Relaxed structures: P63/mmc MoS2(0001) on I4/mmm Sr3Ti2O7(001)

5 cells of MoS2(0001) on 3 of Sr3Ti2O7(001), with [1-100] along [1-10]; the film is strained by +4.1% and +0.2% in the plane and −0.5% along its normal. The learned potential PET-MAD placed the film on the substrate, for up to three pairs of terminations. DFT then relaxed up to 6 Å on each side of the interface, with the rest of the substrate held and the rest of the film rigid, and the same atoms of each slab alone.

The interface (20 Mo, 42 O, 40 S, 18 Sr and 12 Ti atoms), relaxed in r2SCAN+rVV10:
132
Lattice="3.896 3.896 0 -7.7921 3.896 0 0 0 56" pbc="T T F"
O -3.9 3.893 6.827
O -0.004 3.893 6.827
O 3.892 3.893 6.827
Sr -1.94 1.952 7.028
Sr -5.836 5.848 7.028
Sr -1.94 5.848 7.028
Ti -7.787 3.898 8.736
Ti -3.891 3.898 8.736
Ti 0.005 3.898 8.736
O -0.001 1.946 8.776
O -5.845 3.894 8.776
O -1.949 3.894 8.776
O 1.947 3.894 8.776
O -3.897 5.842 8.776
O -0.001 5.842 8.776
O -3.898 3.894 10.744
O -0.002 3.894 10.744
O 3.894 3.894 10.744
Sr -1.943 1.949 10.759
Sr -5.839 5.845 10.759
Sr -1.943 5.845 10.759
Ti 0 0 12.713
O -3.896 1.948 12.684
O 0 1.948 12.684
O -5.844 3.896 12.684
Ti -3.896 3.896 12.713
O -1.948 3.896 12.684
Ti 0 3.896 12.713
O 1.948 3.896 12.684
O -3.896 5.844 12.684
Sr -1.948 1.948 14.481
Sr 1.948 1.948 14.481
Sr -1.948 5.844 14.481
O 0 0 14.67
O -3.896 3.896 14.67
O 0 3.896 14.67
O -1.948 1.948 16.956
O 1.948 1.948 16.956
O -1.948 5.844 16.956
Sr 0 0 17.145
Sr -3.896 3.896 17.145
Sr 0 3.896 17.145
O -3.896 1.948 18.942
Ti -1.948 1.948 18.913
O 0 1.948 18.942
Ti 1.948 1.948 18.913
O -5.844 3.896 18.942
O -1.948 3.896 18.942
O 1.948 3.896 18.942
O -3.896 5.844 18.942
Ti -1.948 5.844 18.913
O -1.949 1.947 20.889
O 1.952 1.953 20.889
Sr -3.897 3.894 20.883
Sr -0.002 3.895 20.883
Sr 3.895 3.895 20.883
O -1.951 5.841 20.888
O 0 1.951 22.843
O -5.842 3.897 22.839
Ti -1.951 1.945 22.893
Ti 1.946 1.946 22.891
O -1.95 3.897 22.857
O 1.951 3.895 22.861
O -3.896 5.846 22.865
Ti -1.951 5.841 22.892
O 0.001 5.842 22.85
Sr 0.009 0.009 24.627
Sr -3.909 3.887 24.624
Sr -0.003 3.889 24.626
O 1.925 1.927 24.805
O -1.94 1.952 24.802
O -1.933 5.863 24.801
S -0.295 2.256 27.672
S 2.826 3.032 27.676
S -5.743 3.805 27.671
S -2.628 4.583 27.675
S 0.478 5.372 27.673
Mo 0.239 0.445 29.211
Mo -2.105 2.776 29.209
Mo 1.014 3.56 29.209
Mo -4.44 5.115 29.209
Mo -1.327 5.893 29.21
S -0.292 2.253 30.742
S 2.825 3.032 30.741
S -5.747 3.81 30.743
S -2.633 4.586 30.744
S 0.484 5.366 30.744
S 0.26 0.468 33.841
S -2.078 2.806 33.841
S 1.039 3.585 33.841
S -4.416 5.143 33.841
S -1.299 5.922 33.841
Mo -0.268 2.278 35.379
Mo 2.849 3.057 35.379
Mo -5.722 3.837 35.379
Mo -2.605 4.616 35.379
Mo 0.512 5.395 35.379
S 0.258 0.467 36.919
S -2.079 2.805 36.919
S 1.038 3.584 36.919
S -4.417 5.142 36.919
S -1.3 5.922 36.919
S -0.265 2.28 40.009
S 2.852 3.059 40.009
S -5.719 3.838 40.009
S -2.603 4.617 40.009
S 0.514 5.396 40.009
Mo 0.263 0.47 41.546
Mo -2.075 2.807 41.546
Mo 1.042 3.586 41.546
Mo -4.413 5.145 41.546
Mo -1.296 5.924 41.546
S -0.264 2.279 43.084
S 2.853 3.059 43.084
S -5.718 3.838 43.084
S -2.601 4.617 43.084
S 0.515 5.396 43.084
S 0.253 0.469 46.131
S -2.085 2.806 46.131
S 1.032 3.585 46.131
S -4.422 5.144 46.131
S -1.305 5.923 46.131
Mo -0.274 2.277 47.67
Mo 2.843 3.056 47.67
Mo -5.729 3.835 47.67
Mo -2.612 4.614 47.67
Mo 0.505 5.394 47.67
S 0.253 0.467 49.208
S -2.084 2.804 49.208
S 1.032 3.583 49.208
S -4.422 5.142 49.208
S -1.305 5.921 49.208

The strained slab of P63/mmc MoS2(0001) alone (20 Mo and 40 S atoms), relaxed in r2SCAN+rVV10:
60
Lattice="3.896 3.896 0 -7.7921 3.896 0 0 0 34.56" pbc="T T F"
S -0.301 2.246 6.523
S 2.815 3.025 6.523
S -5.756 3.805 6.523
S -2.639 4.584 6.523
S 0.478 5.363 6.523
Mo 0.226 0.436 8.055
Mo -2.111 2.774 8.055
Mo 1.006 3.553 8.055
Mo -4.449 5.111 8.055
Mo -1.332 5.891 8.055
S -0.301 2.246 9.588
S 2.815 3.025 9.588
S -5.756 3.804 9.588
S -2.639 4.583 9.588
S 0.478 5.363 9.588
S 0.223 0.435 12.658
S -2.114 2.772 12.658
S 1.003 3.552 12.658
S -4.452 5.11 12.658
S -1.335 5.889 12.658
Mo -0.304 2.245 14.196
Mo 2.813 3.024 14.196
Mo -5.758 3.803 14.196
Mo -2.641 4.583 14.196
Mo 0.475 5.362 14.196
S 0.222 0.434 15.736
S -2.115 2.772 15.736
S 1.001 3.551 15.736
S -4.453 5.109 15.736
S -1.336 5.888 15.736
S -0.301 2.246 18.826
S 2.816 3.026 18.826
S -5.755 3.805 18.826
S -2.639 4.584 18.826
S 0.478 5.363 18.826
Mo 0.226 0.436 20.363
Mo -2.111 2.774 20.363
Mo 1.006 3.553 20.363
Mo -4.449 5.112 20.363
Mo -1.332 5.891 20.363
S -0.3 2.246 21.901
S 2.817 3.025 21.901
S -5.754 3.805 21.901
S -2.638 4.584 21.901
S 0.479 5.363 21.901
S 0.217 0.435 24.948
S -2.121 2.773 24.948
S 0.996 3.552 24.948
S -4.458 5.111 24.948
S -1.342 5.89 24.948
Mo -0.31 2.244 26.487
Mo 2.806 3.023 26.487
Mo -5.765 3.802 26.487
Mo -2.648 4.581 26.487
Mo 0.469 5.36 26.487
S 0.217 0.433 28.025
S -2.12 2.771 28.025
S 0.996 3.55 28.025
S -4.458 5.109 28.025
S -1.341 5.888 28.025
